Relaxed surfaces of GaAlSe3 (Cmc21)

Miller indices refer to the conventional cell with roughly a = 3.8 Å, b = 19.6 Å, c = 6.2 Å. A slab's termination, or an adsorbate's site, needn't be the most stable one. Unless it was free, the lattice is the bulk crystal's, which may come from another functional.

A (010) slab (4 Al, 4 Ga and 12 Se atoms), relaxed in r2SCAN+rVV10:
20
Lattice="3.7817 0 0 0 6.189 0 0 0 30.8858" pbc="T T F"
Se 0 4.13 6.979
Se 1.891 0.754 7.777
Ga 1.891 3.091 8.044
Al 0 5.806 8.972
Se 1.891 4.366 10.125
Se 0 1.266 10.99
Al 1.891 2.712 12.134
Ga 0 0.002 13.081
Se 0 3.85 13.327
Se 1.891 1.05 14.136
Se 1.891 4.145 16.749
Se 0 0.756 17.558
Ga 0 3.097 17.805
Al 1.891 5.807 18.752
Se 0 4.361 19.896
Se 1.891 1.271 20.76
Al 0 2.712 21.914
Ga 1.891 6.186 22.842
Se 1.891 3.848 23.109
Se 0 1.036 23.907
